Relaxed structures: Pcca BiGaO3(010) on R-3 La4Ti3O12(0001)

1 cell of BiGaO3(010) on 2 of La4Ti3O12(0001), with [100] along [1-210]; the film is strained by +2.5% and −2.7% in the plane and +0.5% along its normal. The learned potential PET-MAD placed the film on the substrate, for up to three pairs of terminations. DFT then relaxed up to 6 Å on each side of the interface, with the rest of the substrate held and the rest of the film rigid, and the same atoms of each slab alone.

The interface (16 Bi, 16 Ga, 24 La, 120 O and 18 Ti atoms), relaxed in r2SCAN+rVV10:
194
Lattice="5.5496 0 0 0 9.6121 0 0 0 60.48" pbc="T T F"
O 3.93 0.423 7.498
O 1.173 1.196 7.5
La 0 3.211 7.469
O 3.224 3.193 7.499
O 1.155 5.229 7.498
O 3.948 6.003 7.5
O 0.45 7.999 7.499
La 2.775 8.017 7.469
Ti 2.774 1.603 8.279
Ti 5.548 6.41 8.279
La 5.548 0.001 9.406
La 2.773 4.807 9.406
O 4.364 2.112 9.618
O 1.534 2.727 9.612
O 5.191 4.768 9.609
O 1.59 6.918 9.618
O 4.309 7.533 9.612
O 2.417 9.574 9.609
Ti 0 3.204 10.75
Ti 2.775 8.01 10.75
O 0.339 1.615 11.804
O 4.009 3.713 11.807
O 1.22 4.294 11.796
O 3.114 6.421 11.804
O 1.234 8.519 11.807
O 3.995 9.1 11.796
La 2.775 1.602 11.903
La 0 6.408 11.903
Ti 0 0 13.086
Ti 2.775 4.806 13.086
O 1.602 0.502 13.902
O 4.314 1.136 13.902
O 2.409 3.168 13.902
O 4.377 5.308 13.902
O 1.539 5.942 13.902
O 5.183 7.974 13.902
La 0 3.204 14.204
La 2.775 8.01 14.204
La 2.775 1.602 15.902
La 0 6.408 15.902
O 0.366 1.638 16.204
O 4.01 3.67 16.204
O 1.173 4.304 16.204
O 3.141 6.444 16.204
O 1.236 8.476 16.204
O 3.948 9.11 16.204
Ti 0 0 17.02
Ti 2.775 4.806 17.02
La 0 3.204 18.203
La 2.775 8.01 18.203
O 1.549 0.525 18.321
O 4.321 1.079 18.321
O 2.454 3.202 18.321
O 4.324 5.331 18.321
O 1.546 5.885 18.321
O 5.229 8.008 18.321
Ti 2.775 1.602 19.4
Ti 0 6.408 19.4
O 3.095 0.002 20.48
O 1.229 2.125 20.48
O 4.001 2.679 20.48
O 0.32 4.808 20.48
O 4.004 6.931 20.48
O 1.226 7.486 20.48
La 0 0 20.597
La 2.775 4.806 20.597
Ti 0 3.204 21.78
Ti 2.775 8.01 21.78
O 5.183 1.566 22.596
O 1.602 3.706 22.596
O 4.314 4.34 22.596
O 2.409 6.372 22.596
O 4.377 8.512 22.596
O 1.539 9.146 22.596
La 2.775 1.602 22.898
La 0 6.408 22.898
La 0 0 24.596
La 2.775 4.806 24.596
O 3.141 0.036 24.898
O 1.236 2.068 24.898
O 3.948 2.702 24.898
O 0.366 4.842 24.898
O 4.01 6.874 24.898
O 1.173 7.508 24.898
Ti 0 3.204 25.714
Ti 2.775 8.01 25.714
La 2.78 1.6 26.891
La 5.547 6.41 26.895
O 5.274 1.618 27.034
O 1.577 3.756 26.983
O 4.351 8.542 26.957
O 1.57 9.1 27.018
O 4.347 4.27 27.071
O 2.477 6.416 27.05
Ti 2.749 4.802 28.119
Ti 5.537 9.597 28.093
O 3.937 0.508 29.056
O 0.311 7.915 29.051
O 3.025 3.163 29.154
O 1.207 5.278 29.186
O 1.167 0.988 29.256
La 5.518 3.185 29.264
O 3.958 5.872 29.258
La 2.752 8.018 29.277
Ti 2.821 1.591 30.442
Ti 5.482 6.467 30.45
O 4.416 2.098 31.159
O 1.567 6.927 31.263
O 4.486 7.732 31.285
O 2.562 9.569 31.337
O 1.575 2.562 31.405
O 5.273 4.815 31.379
La 2.31 4.814 31.729
La 0.239 0.178 31.761
Bi 4.876 3.48 33.25
Bi 3.175 8.19 33.202
O 4.286 0.352 33.651
O 3.686 5.213 33.67
O 1.31 9.056 33.839
O 1.131 4.313 33.899
O 3.361 2.7 34.967
O 4.626 7.503 34.996
Ga 4.255 1.135 35.322
Ga 1.656 3.237 35.29
Ga 0.792 8.053 35.269
Ga 3.709 5.959 35.366
O 0.35 1.985 35.697
O 2.078 6.799 35.761
O 3.205 0.412 36.672
O 4.771 5.202 36.68
O 2.077 4.168 36.827
O 0.351 8.984 36.812
Bi 1.262 0.996 37.853
Bi 3.966 3.621 37.928
Bi 1.155 5.807 37.857
Bi 4.008 8.436 37.907
O 4.839 0.44 39.063
O 0.35 4.173 39.066
O 3.126 5.241 39.068
O 2.067 8.978 39.065
O 2.597 2.306 39.732
O 5.372 7.11 39.733
Ga 3.985 1.284 40.469
Ga 1.21 3.327 40.468
Ga 3.983 6.09 40.469
Ga 1.208 8.133 40.468
O 5.372 2.305 41.204
O 2.594 7.11 41.205
O 3.127 0.435 41.87
O 2.067 4.173 41.87
O 4.84 5.245 41.874
O 0.349 8.98 41.87
Bi 1.208 0.985 43.049
Bi 3.984 3.625 43.056
Bi 1.208 5.791 43.053
Bi 3.983 8.43 43.057
O 4.839 0.44 44.234
O 0.35 4.173 44.237
O 3.126 5.241 44.239
O 2.067 8.978 44.236
O 2.597 2.306 44.902
O 5.372 7.11 44.904
Ga 3.985 1.284 45.64
Ga 1.21 3.327 45.638
Ga 3.983 6.09 45.64
Ga 1.208 8.133 45.638
O 5.372 2.305 46.375
O 2.594 7.11 46.375
O 3.127 0.435 47.041
O 2.067 4.173 47.041
O 4.84 5.245 47.044
O 0.349 8.98 47.041
Bi 1.199 0.957 48.219
Bi 4 3.583 48.223
Bi 1.22 5.764 48.218
Bi 3.966 8.389 48.226
O 4.816 0.381 49.412
O 0.37 4.149 49.43
O 3.152 5.187 49.412
O 2.046 8.951 49.434
O 2.793 2.4 50.001
O 5.171 7.206 50.003
Ga 1.363 3.335 50.747
Ga 4.036 1.285 50.842
Ga 3.932 6.086 50.845
Ga 1.055 8.137 50.751
O 0.193 1.973 51.386
O 2.228 6.778 51.389
O 3.133 0.697 52.293
O 1.89 4.009 52.345
O 4.831 5.503 52.299
O 0.528 8.812 52.348
Bi 1.236 1.004 53.017
Bi 1.181 5.811 53.02

The strained slab of Pcca BiGaO3(010) alone (16 Bi, 16 Ga and 48 O atoms), relaxed in r2SCAN+rVV10:
80
Lattice="5.5496 0 0 0 9.6121 0 0 0 33.6" pbc="T T F"
Bi 3.99 3.619 6.849
Bi 3.933 8.424 6.848
O 4.641 0.614 7.512
O 3.28 5.42 7.514
O 0.338 3.919 7.563
O 2.035 8.724 7.561
O 2.947 2.645 8.467
O 4.976 7.45 8.467
Ga 1.242 3.342 9.018
Ga 1.131 8.148 9.018
Ga 4.125 1.288 9.114
Ga 3.797 6.095 9.116
O 5.547 2.232 9.855
O 2.375 7.039 9.857
O 3.12 0.466 10.415
O 2.035 4.256 10.431
O 4.801 5.274 10.419
O 0.336 9.063 10.429
Bi 1.203 1.033 11.634
Bi 3.951 3.667 11.635
Bi 1.169 5.839 11.637
Bi 3.97 8.474 11.634
O 4.816 0.452 12.81
O 0.327 4.185 12.813
O 3.103 5.253 12.815
O 2.044 8.99 12.812
O 2.574 2.318 13.479
O 5.349 7.122 13.48
Ga 3.962 1.296 14.216
Ga 1.187 3.338 14.214
Ga 3.96 6.102 14.216
Ga 1.185 8.145 14.215
O 5.349 2.317 14.951
O 2.571 7.122 14.952
O 3.104 0.447 15.617
O 2.044 4.185 15.617
O 4.817 5.257 15.62
O 0.327 8.992 15.617
Bi 1.185 0.997 16.796
Bi 3.961 3.636 16.803
Bi 1.185 5.803 16.8
Bi 3.96 8.442 16.804
O 4.816 0.452 17.98
O 0.327 4.185 17.984
O 3.103 5.253 17.986
O 2.044 8.99 17.982
O 2.574 2.318 18.649
O 5.349 7.122 18.651
Ga 3.962 1.296 19.387
Ga 1.187 3.338 19.385
Ga 3.96 6.102 19.387
Ga 1.185 8.145 19.385
O 5.349 2.317 20.122
O 2.571 7.122 20.122
O 3.104 0.447 20.788
O 2.044 4.185 20.788
O 4.817 5.257 20.791
O 0.327 8.992 20.787
Bi 1.176 0.969 21.965
Bi 3.978 3.595 21.97
Bi 1.197 5.776 21.965
Bi 3.944 8.401 21.973
O 4.793 0.393 23.159
O 0.347 4.16 23.177
O 3.129 5.199 23.159
O 2.023 8.963 23.18
O 2.771 2.411 23.747
O 5.148 7.218 23.75
Ga 1.34 3.347 24.494
Ga 1.032 8.149 24.498
Ga 4.013 1.296 24.589
Ga 3.909 6.098 24.592
O 0.171 1.985 25.133
O 2.205 6.79 25.136
O 3.11 0.709 26.04
O 4.809 5.515 26.046
O 1.867 4.021 26.092
O 0.505 8.824 26.095
Bi 1.214 1.016 26.764
Bi 1.158 5.822 26.766
